Relaxed structures from a DFT study of an O vacancy near the interface of amorphous SiO2 on amorphous InGaZnO4

They can include metastable forms and reference structures, such as a clean host or a free molecule. Learned potentials proposed many of the starting structures, and made any amorphous part.

A periodic cell (Ga20In20O149Si35Zn20, charge +2), relaxed in HSE06:
244
Lattice="11 0 0 0 11 0 0 0 26.3236" pbc="T T T"
O 6.883 4.52 0.011
Si 9.311 10.044 0.096
O 4.706 10.276 0.139
O 7.617 9.939 0.202
O 6.729 1.864 0.427
O 9.779 0.499 0.458
Zn 8.89 2.111 0.463
O 1.543 7.443 0.537
O 4.658 3.711 0.579
Zn 0.427 5.756 0.571
Ga 6.266 0.126 0.739
O 2.123 2.474 0.73
In 5.387 5.767 0.895
O 2.064 10.394 0.854
O 9.52 6.008 0.973
O 6.613 7.447 1.117
O 9.988 9.002 1.173
In 8.588 7.557 1.826
Ga 0.898 8.691 1.895
Zn 3.019 3.818 1.956
O 9.138 3.176 2.078
In 1.879 0.976 2.201
O 1.063 4.689 2.203
O 6.048 10.788 2.527
O 4.322 5.373 2.673
Zn 4.593 9.371 2.655
O 2.715 8.425 2.829
Ga 10.729 3.542 2.865
O 10.965 7.454 3.1
Zn 7.867 2.381 3.193
O 6.027 2.779 3.246
O 0.693 10.176 3.214
O 0.475 1.957 3.414
O 3.148 2.464 3.424
O 3.491 10.897 3.366
O 8.133 8.489 3.635
Zn 3.69 6.966 3.721
Ga 5.548 4.461 3.785
Zn 7.448 10.271 3.82
O 6.999 5.593 3.866
Zn 0.811 5.87 3.853
In 5.009 1.168 4.051
Ga 2.248 9.78 4.14
O 8.549 0.86 4.177
O 5.137 8.241 4.27
O 10.343 4.479 4.49
In 10.593 0.539 4.71
In 9.916 8.142 4.747
Zn 6.828 7.362 4.778
O 2.411 6.142 4.94
Ga 2.461 2.111 5.121
In 8.41 4.869 5.247
O 4.738 4.521 5.428
O 6.302 10.896 5.351
O 1.623 0.478 5.485
O 7.249 3.239 5.723
O 2.679 9.005 5.71
O 8.616 6.842 5.847
O 10.022 9.851 5.841
O 4.105 1.657 5.912
O 1.755 3.545 6.049
Zn 5.096 9.354 5.963
O 0.194 7.049 6.073
In 7.82 1.26 6.248
Ga 3.086 4.868 6.237
O 10.002 1.849 6.344
Zn 10.843 3.567 6.323
Ga 1.96 7.462 6.415
Ga 5.612 3.592 6.811
O 6.231 7.933 6.911
O 9.307 4.661 7.335
In 2.178 10.473 7.299
O 3.148 6.392 7.393
Ga 10.021 6.471 7.405
O 6.096 1.948 7.609
O 4.3 10.147 7.597
Ga 4.547 0.996 7.719
O 3.829 3.866 7.73
Zn 10.514 9.369 7.657
O 6.379 5.067 7.757
Zn 5.09 6.574 7.985
O 1.5 8.53 8.039
Ga 7.513 8.37 8.071
O 8.375 0.711 8.205
Zn 10.293 1.342 8.239
O 9.259 7.997 8.246
O 2.825 1.242 8.448
O 0.455 10.843 8.454
Ga 2.448 3.04 8.611
Ga 7.842 4.407 8.627
O 0.392 6.005 8.645
O 0.571 3.15 8.783
Ga 7.011 1.21 9.388
In 2.187 7.008 9.384
O 4.402 7.63 9.485
O 6.992 9.154 9.598
O 5.201 0.634 9.676
Ga 10.765 4.606 9.667
O 7.088 3.104 9.76
In 4.841 9.582 9.819
O 8.942 5.108 9.921
Zn 0.984 9.787 10.152
O 3.37 3.134 10.33
Zn 5.287 3.811 10.508
O 6.14 5.696 10.691
O 3.207 5.795 10.701
O 2.919 10.133 10.772
O 10.316 10.448 10.827
In 3.147 1.155 10.921
O 7.731 0.657 11.016
O 1.333 8.076 11.076
In 8.43 9.642 11.082
O 0.492 5.018 11.312
Ga 7.899 5.839 11.341
Ga 4.698 6.702 11.302
O 9.83 2.606 11.351
Zn 2.348 4.317 11.538
O 8.826 7.369 11.705
Ga 10.601 0.984 11.834
O 1.313 1.658 11.912
In 7.844 2.579 11.881
O 4.82 8.492 12.017
O 5.718 2.578 12.102
In 0.215 6.938 12.398
Zn 10.555 3.918 12.639
O 7.716 4.569 12.657
In 2.748 8.949 12.764
O 3.622 1.252 12.976
O 7.617 9.505 12.991
O 4.561 5.695 13.092
O 9.952 0.109 13.382
Si 5.148 1.632 13.369
O 2.218 6.915 13.412
O 5.926 0.219 13.515
O 2.401 4.222 13.471
Ga 5.79 9.212 13.537
O 10.431 8.453 13.636
O 10.242 5.584 13.666
Zn 8.544 7.894 13.654
O 1.395 10.2 13.708
Zn 7.894 0.221 13.906
Si 3.118 5.641 13.919
In 1.927 2.097 13.967
O 8.253 2.115 14.029
In 6.053 4.369 13.961
O 10.87 2.711 14.104
Si 10.861 9.943 14.108
O 6.625 7.73 14.435
O 4.121 9.258 14.483
O 5.232 2.634 14.598
Si 9.505 2.581 14.982
Si 9.793 5.502 15.223
O 8.688 6.7 15.444
O 9.131 4.064 15.524
O 3.44 5.662 15.494
O 6.426 5.332 15.646
Si 7.034 6.781 15.697
O 10.373 10.06 15.663
O 2.147 2.016 15.929
O 0.078 5.722 16.145
Si 4.095 9.715 16.067
O 9.772 1.576 16.205
O 5.433 10.607 16.228
O 7.919 10.829 16.426
O 2.781 10.534 16.474
Si 9.534 0.036 16.639
O 4.417 3.748 17.036
Si 3.616 5.131 17.022
Si 2.487 1.013 17.115
O 6.694 7.471 17.101
O 4.257 8.475 17.067
Si 6.527 0.206 17.239
O 6.312 1.799 17.386
O 2.121 4.963 17.634
Si 0.608 5.527 17.653
Si 4.967 2.545 17.941
Si 5.274 7.529 17.893
O 3.795 1.433 17.988
O 4.485 6.131 17.955
O 1.273 0.929 18.171
O 9.939 10.765 18.16
O 0.585 7.004 18.309
O 10.607 4.549 18.468
O 6.465 10.534 18.707
Si 10.942 0.71 19.03
O 10.098 2.069 19.257
O 5.714 8.104 19.344
O 5.35 3.111 19.411
O 2.607 8.128 19.623
Si 10.347 3.579 19.735
Si 1.17 7.389 19.75
Si 5.861 9.63 19.905
O 4.34 9.992 20.343
O 0.299 0.03 20.437
O 3.12 3.989 20.452
O 0.174 8.397 20.524
O 1.374 6.035 20.594
O 0.651 3.528 20.669
Si 4.702 3.856 20.673
O 9.105 4.105 20.657
O 5.24 5.374 20.869
Si 3.334 8.851 20.883
Si 1.776 4.568 21.101
Si 0.613 9.736 21.335
O 6.724 9.788 21.253
O 2.18 9.602 21.729
O 4.05 7.684 21.767
O 4.984 3.02 22.024
Si 4.995 6.413 22.079
Si 8.826 3.959 22.24
O 6.461 6.955 22.446
O 7.557 3.017 22.523
O 1.911 4.681 22.702
O 10.809 9.84 22.712
O 8.891 8.033 22.838
Si 6.74 10.365 22.782
O 6.069 0.83 22.869
Si 6.124 2.424 22.986
O 10.175 3.431 22.957
O 8.538 5.399 22.99
O 8.315 10.592 23.121
Si 7.855 6.865 23.203
O 4.349 5.564 23.334
Si 9.425 9.466 23.402
Si 2.912 5.031 23.898
O 6.061 9.386 23.857
O 5.803 2.865 24.522
Si 10.57 3.436 24.523
O 2.345 6.304 24.747
O 0.722 2.342 24.811
O 2.963 3.668 24.803
O 7.587 6.895 24.818
O 9.682 9.393 24.991
O 2.808 9.057 25.116
O 2.954 0.883 25.163
O 9.117 3.162 25.241
O 10.88 4.91 25.163
Si 2.224 2.344 25.43
In 8.696 5.24 25.604
In 6.184 8.41 25.6
Si 2.736 7.537 25.718
Si 3.118 10.443 25.933
Si 5.961 3.181 26.09
O 4.294 7.248 26.185

A periodic cell (Ga20In20O149Si35Zn20, charge +1, net moment 1 μB), relaxed in HSE06:
244
Lattice="11 0 0 0 11 0 0 0 26.3236" pbc="T T T"
O 6.878 4.522 0.001
Si 9.315 10.046 0.094
O 4.745 10.284 0.077
O 7.623 9.931 0.196
O 9.769 0.511 0.418
O 6.722 1.863 0.418
Zn 8.865 2.117 0.51
O 1.548 7.46 0.527
O 4.653 3.72 0.566
Zn 0.424 5.773 0.578
Ga 6.279 0.124 0.74
O 2.151 2.478 0.725
O 2.117 10.418 0.842
In 5.382 5.765 0.901
O 9.516 6.029 0.968
O 6.603 7.447 1.119
O 9.994 9.015 1.178
In 8.58 7.575 1.824
Ga 0.92 8.686 1.907
Zn 3.002 3.837 1.966
O 9.09 3.196 2.105
In 1.913 0.982 2.206
O 1.052 4.693 2.185
O 6.07 10.757 2.519
O 4.316 5.372 2.675
Zn 4.63 9.345 2.706
Ga 10.709 3.546 2.845
O 2.748 8.426 2.829
O 10.995 7.449 3.093
O 5.999 2.783 3.199
O 0.738 10.186 3.172
O 0.446 1.948 3.337
Zn 7.859 2.418 3.3
O 3.123 2.49 3.438
O 3.531 10.901 3.371
O 8.138 8.488 3.629
Ga 5.536 4.454 3.791
Zn 3.681 6.957 3.752
O 6.995 5.563 3.9
Zn 0.807 5.854 3.871
Zn 7.465 10.265 3.854
In 5.064 1.148 4.045
Ga 2.271 9.789 4.141
O 8.563 0.846 4.185
O 5.144 8.209 4.301
O 10.363 4.455 4.484
In 10.627 0.541 4.663
In 9.924 8.122 4.738
Zn 6.838 7.34 4.834
O 2.415 6.102 4.944
Ga 2.533 2.14 5.157
In 8.412 4.866 5.303
O 1.695 0.5 5.421
O 6.3 10.88 5.361
O 4.74 4.518 5.452
O 7.252 3.153 5.628
O 2.617 8.976 5.71
O 8.597 6.865 5.812
O 10.184 9.832 5.789
O 4.221 1.78 5.892
Zn 5.108 9.283 6.013
O 0.163 7.007 6.074
O 1.85 3.504 6.248
In 7.912 1.259 6.314
O 10.065 1.788 6.311
Zn 10.859 3.575 6.318
Ga 3.14 4.919 6.303
Ga 1.897 7.447 6.444
Ga 5.654 3.525 6.76
O 6.271 7.919 6.972
O 9.414 4.682 7.248
In 2.077 10.46 7.266
O 2.979 6.346 7.448
Ga 9.974 6.505 7.437
O 6.113 1.815 7.626
O 4.258 10.136 7.572
Ga 4.493 0.967 7.655
O 6.565 4.894 7.715
Zn 10.491 9.384 7.664
Ga 7.604 8.852 7.816
O 3.967 3.848 7.881
O 1.451 8.58 8.075
O 2.741 1.238 8.2
O 9.222 8.05 8.237
Zn 10.35 1.557 8.334
O 8.449 2.113 8.428
Zn 5.715 6.629 8.414
Ga 2.361 2.99 8.464
O 0.341 10.915 8.453
Ga 7.959 3.973 8.584
O 0.524 3.194 8.739
O 0.342 6.096 8.724
In 2.252 6.973 9.371
Ga 6.75 1.491 9.461
O 4.33 7.677 9.475
O 6.937 9.355 9.466
O 4.998 0.716 9.715
Ga 10.772 4.638 9.659
Zn 4.806 4.086 9.799
In 4.777 9.629 9.757
O 6.612 3.316 9.925
O 8.935 4.874 9.891
Zn 0.953 9.751 10.117
O 3.101 3.03 10.244
O 6.318 6.234 10.408
O 3.508 5.574 10.535
O 2.851 10.15 10.771
O 7.651 0.767 10.883
In 8.361 9.758 10.932
O 10.303 10.442 10.867
In 3.162 1.15 11.044
O 1.38 8.011 11.05
Ga 7.945 5.856 11.184
O 0.539 4.996 11.303
Ga 4.777 6.75 11.309
O 9.778 2.562 11.446
Zn 2.375 4.312 11.514
O 8.993 7.289 11.645
In 7.752 2.686 11.849
Ga 10.59 0.965 11.906
O 1.298 1.626 12.016
O 4.772 8.527 12.027
O 5.72 2.521 12.349
In 0.13 6.932 12.331
Zn 10.591 3.878 12.636
O 7.586 4.673 12.551
In 2.716 8.931 12.756
O 7.58 9.502 12.815
O 3.623 1.152 13.098
O 4.571 5.744 13.053
O 9.926 0.065 13.435
O 2.466 4.202 13.444
O 2.203 6.886 13.364
Zn 8.51 7.898 13.518
Ga 5.768 9.218 13.528
Si 5.138 1.565 13.552
O 5.945 0.155 13.671
O 10.255 5.53 13.652
O 10.399 8.406 13.673
O 1.365 10.139 13.738
Zn 7.916 0.215 13.814
In 5.965 4.261 13.89
Si 3.128 5.65 13.888
In 1.933 2.103 14.025
O 8.243 2.125 14.01
O 10.873 2.7 14.145
Si 10.837 9.887 14.149
O 6.665 7.783 14.391
O 4.097 9.232 14.505
O 5.143 2.577 14.78
Si 9.484 2.568 14.983
Si 9.773 5.481 15.197
O 8.665 6.668 15.403
O 9.113 4.048 15.533
O 6.37 5.335 15.516
O 3.436 5.653 15.47
Si 7.018 6.761 15.619
O 10.368 10.025 15.708
O 2.106 2.031 15.992
O 0.045 5.719 16.14
Si 4.069 9.706 16.078
O 9.736 1.553 16.207
O 5.397 10.599 16.279
O 2.76 10.538 16.485
O 7.902 10.794 16.459
Si 9.512 0.016 16.654
Si 3.603 5.131 17.005
O 6.661 7.433 17.035
Si 2.476 1.008 17.148
O 4.397 3.75 17.067
O 4.224 8.467 17.084
Si 6.518 0.197 17.253
O 6.312 1.792 17.403
O 2.103 4.976 17.613
Si 0.587 5.527 17.637
Si 4.963 2.537 17.943
O 4.47 6.126 17.946
Si 5.269 7.516 17.864
O 3.792 1.425 18.01
O 1.278 0.906 18.223
O 9.927 10.764 18.18
O 0.564 7.003 18.303
O 10.604 4.547 18.476
O 6.474 10.539 18.73
Si 10.927 0.703 19.05
O 10.091 2.069 19.271
O 5.738 8.088 19.311
O 5.353 3.098 19.417
O 2.598 8.117 19.614
Si 10.345 3.579 19.742
Si 1.16 7.383 19.739
Si 5.87 9.607 19.897
O 4.346 9.966 20.332
O 0.265 0.026 20.466
O 3.119 3.983 20.454
O 0.171 8.39 20.521
O 1.368 6.028 20.581
O 0.65 3.523 20.677
Si 4.702 3.843 20.673
O 9.109 4.107 20.671
O 5.242 5.361 20.868
Si 3.331 8.836 20.871
Si 1.775 4.566 21.098
O 6.726 9.761 21.25
Si 0.609 9.724 21.34
O 2.182 9.596 21.715
O 4.048 7.669 21.753
O 4.981 3.006 22.025
Si 4.997 6.403 22.074
Si 8.826 3.952 22.254
O 6.464 6.944 22.436
O 7.556 3.007 22.523
O 1.91 4.695 22.697
O 10.824 9.806 22.729
O 8.893 8.016 22.839
Si 6.751 10.349 22.773
O 6.08 0.816 22.861
Si 6.124 2.411 22.986
O 10.17 3.422 22.976
O 8.531 5.388 23.005
O 8.328 10.578 23.105
Si 7.849 6.858 23.211
O 4.351 5.562 23.331
Si 9.43 9.448 23.406
O 6.078 9.365 23.843
Si 2.91 5.043 23.895
O 5.8 2.855 24.517
Si 10.569 3.433 24.544
O 2.344 6.322 24.733
O 0.73 2.347 24.819
O 2.963 3.681 24.794
O 7.575 6.894 24.822
O 9.68 9.376 24.994
O 2.973 0.898 25.137
O 2.822 9.068 25.1
O 10.881 4.914 25.167
O 9.124 3.16 25.272
Si 2.237 2.351 25.428
In 8.694 5.24 25.612
In 6.171 8.42 25.608
Si 2.74 7.551 25.709
Si 3.147 10.458 25.911
Si 5.956 3.181 26.087
O 4.294 7.248 26.175

A periodic cell (Ga20In20O149Si35Zn20), relaxed in HSE06:
244
Lattice="11 0 0 0 11 0 0 0 26.3236" pbc="T T T"
O 4.741 10.274 0.004
Si 9.291 10.039 0.104
O 7.599 9.919 0.16
O 9.717 0.509 0.446
O 6.691 1.852 0.39
O 4.63 3.715 0.546
O 1.529 7.441 0.525
Zn 8.811 2.12 0.631
Zn 0.406 5.749 0.618
Ga 6.257 0.114 0.707
O 2.154 2.459 0.724
O 2.113 10.413 0.811
In 5.368 5.755 0.896
O 9.496 5.991 1.003
O 6.613 7.416 1.11
O 9.96 8.991 1.175
In 8.577 7.545 1.872
Ga 0.91 8.655 1.929
Zn 2.978 3.825 1.981
In 1.885 0.956 2.199
O 1.024 4.668 2.21
O 9.024 3.135 2.253
O 6.042 10.725 2.466
O 4.311 5.346 2.663
Zn 4.625 9.324 2.742
O 2.712 8.405 2.837
Ga 10.675 3.53 2.894
O 10.965 7.418 3.091
O 0.732 10.179 3.148
O 6.006 2.777 3.202
O 0.44 1.932 3.344
O 3.498 10.888 3.321
O 3.117 2.485 3.441
Zn 7.859 2.392 3.587
Zn 3.665 6.929 3.736
O 8.137 8.47 3.667
Ga 5.548 4.451 3.78
Zn 7.383 10.226 3.849
Zn 0.779 5.837 3.933
In 5.016 1.154 4.002
O 7.009 5.546 3.958
Ga 2.251 9.792 4.147
O 8.557 0.715 4.291
O 5.137 8.135 4.263
O 10.364 4.439 4.53
In 10.635 0.547 4.699
In 9.932 8.121 4.757
O 2.427 6.08 4.944
Zn 6.838 7.332 4.915
Ga 2.548 2.162 5.173
O 6.104 10.811 5.241
O 1.745 0.504 5.406
In 8.4 4.825 5.379
O 4.777 4.516 5.453
O 7.343 3.012 5.633
O 2.681 8.967 5.7
O 8.629 6.836 5.826
O 10.485 9.773 5.776
O 4.248 1.829 5.897
Zn 5.022 9.259 5.977
O 0.178 6.968 6.065
O 1.872 3.515 6.269
Ga 3.183 4.927 6.315
O 10.113 1.775 6.355
Zn 10.868 3.572 6.365
Ga 1.895 7.458 6.436
In 7.935 0.958 6.473
Ga 5.712 3.479 6.719
O 6.346 8.045 6.935
O 9.444 4.704 7.298
In 2.075 10.478 7.255
O 2.954 6.349 7.45
Ga 9.929 6.579 7.436
Ga 4.495 0.986 7.639
O 6.632 4.884 7.647
O 4.244 10.158 7.588
O 6.125 1.809 7.651
Ga 7.633 9.245 7.662
Zn 10.508 9.419 7.694
O 3.994 3.864 7.876
O 1.474 8.601 8.065
O 2.748 1.262 8.196
O 9.162 8.163 8.168
Zn 10.362 1.58 8.362
Ga 2.374 3.019 8.446
Zn 5.908 6.775 8.4
O 8.475 2.137 8.518
O 0.374 10.943 8.488
Ga 7.985 3.974 8.583
O 0.542 3.244 8.738
O 0.296 6.195 8.756
In 2.265 7.004 9.357
O 6.916 9.381 9.418
Ga 6.755 1.512 9.486
O 4.356 7.698 9.459
Ga 10.774 4.692 9.635
O 4.998 0.745 9.744
Zn 4.806 4.127 9.749
In 4.785 9.657 9.727
O 6.602 3.348 9.929
O 8.938 4.871 9.92
Zn 0.967 9.775 10.119
O 3.106 3.055 10.236
O 6.347 6.274 10.374
O 3.511 5.601 10.522
In 8.35 9.743 10.85
O 2.86 10.165 10.778
O 7.647 0.781 10.929
O 10.293 10.432 10.864
In 3.179 1.17 11.021
O 1.394 8.032 11.054
Ga 7.958 5.882 11.175
O 0.547 5.014 11.294
Ga 4.787 6.782 11.258
O 9.791 2.569 11.452
Zn 2.385 4.335 11.496
O 9.014 7.306 11.632
In 7.764 2.746 11.818
Ga 10.588 0.963 11.884
O 1.302 1.614 12.004
O 4.771 8.527 12.031
In 0.137 6.94 12.318
O 5.741 2.546 12.365
Zn 10.621 3.882 12.625
O 7.579 4.716 12.551
In 2.72 8.942 12.736
O 7.565 9.498 12.745
O 4.57 5.755 13.039
O 3.635 1.173 13.085
O 9.939 0.074 13.427
O 2.465 4.211 13.431
O 2.199 6.898 13.366
Zn 8.515 7.931 13.491
Ga 5.773 9.23 13.511
Zn 7.921 0.248 13.63
Si 5.148 1.579 13.552
O 10.262 5.532 13.646
O 5.951 0.164 13.664
O 10.402 8.411 13.671
O 1.373 10.14 13.748
In 5.954 4.274 13.876
Si 3.13 5.66 13.872
In 1.937 2.103 14.003
O 8.248 2.134 13.979
O 10.881 2.706 14.147
Si 10.841 9.892 14.144
O 6.697 7.822 14.398
O 4.105 9.245 14.5
O 5.146 2.584 14.786
Si 9.481 2.562 14.963
Si 9.772 5.473 15.186
O 8.674 6.664 15.412
O 9.104 4.042 15.519
O 6.36 5.362 15.496
O 3.431 5.656 15.46
Si 7.031 6.776 15.61
O 10.364 10.027 15.701
O 2.117 2.034 15.973
O 0.041 5.694 16.14
Si 4.074 9.716 16.069
O 9.718 1.549 16.195
O 5.396 10.615 16.282
O 2.762 10.541 16.488
O 7.904 10.77 16.517
Si 9.507 0.013 16.65
Si 3.604 5.137 16.992
O 6.667 7.436 17.034
Si 2.485 1.018 17.134
O 4.407 3.761 17.059
O 4.229 8.476 17.076
Si 6.516 0.202 17.263
O 6.324 1.802 17.402
O 2.107 4.973 17.609
Si 0.587 5.513 17.634
Si 4.972 2.546 17.93
O 4.466 6.134 17.936
Si 5.271 7.521 17.853
O 3.801 1.436 17.997
O 1.293 0.936 18.22
O 9.96 10.76 18.169
O 0.559 6.993 18.294
O 10.614 4.535 18.491
O 6.436 10.56 18.747
Si 10.945 0.703 19.042
O 10.095 2.058 19.279
O 5.731 8.09 19.305
O 5.354 3.104 19.407
O 2.591 8.098 19.619
Si 1.147 7.372 19.733
Si 10.349 3.566 19.756
Si 5.853 9.606 19.901
O 3.114 3.991 20.438
O 4.33 9.949 20.35
O 0.295 0.019 20.454
O 0.159 8.385 20.509
O 1.341 6.016 20.575
O 0.65 3.506 20.697
Si 4.695 3.836 20.665
O 9.114 4.088 20.688
O 5.245 5.347 20.875
Si 3.322 8.811 20.881
Si 1.772 4.562 21.096
O 6.72 9.753 21.246
Si 0.604 9.714 21.334
O 2.17 9.563 21.727
O 4.043 7.644 21.757
O 4.959 2.98 22.008
Si 5 6.385 22.084
Si 8.815 3.938 22.269
O 6.466 6.93 22.437
O 7.53 3.007 22.517
O 1.914 4.698 22.69
O 10.809 9.81 22.714
O 8.892 8.013 22.849
Si 6.743 10.335 22.773
O 6.067 0.802 22.859
Si 6.101 2.399 22.98
O 10.132 3.387 23.021
O 8.532 5.383 22.999
O 8.319 10.575 23.1
Si 7.85 6.851 23.218
O 4.355 5.543 23.339
Si 9.423 9.45 23.412
O 6.079 9.335 23.829
Si 2.906 5.03 23.9
O 5.769 2.854 24.5
Si 10.541 3.408 24.591
O 2.34 6.309 24.73
O 0.714 2.329 24.835
O 2.945 3.663 24.784
O 7.577 6.884 24.825
O 9.69 9.397 24.994
O 2.958 0.888 25.106
O 2.799 9.048 25.08
O 10.865 4.9 25.183
Si 2.227 2.333 25.429
O 9.118 3.137 25.355
In 8.681 5.231 25.637
In 6.162 8.415 25.617
Si 2.724 7.541 25.711
Si 3.136 10.445 25.882
Si 5.932 3.172 26.075
O 4.279 7.244 26.18
O 6.855 4.513 26.304
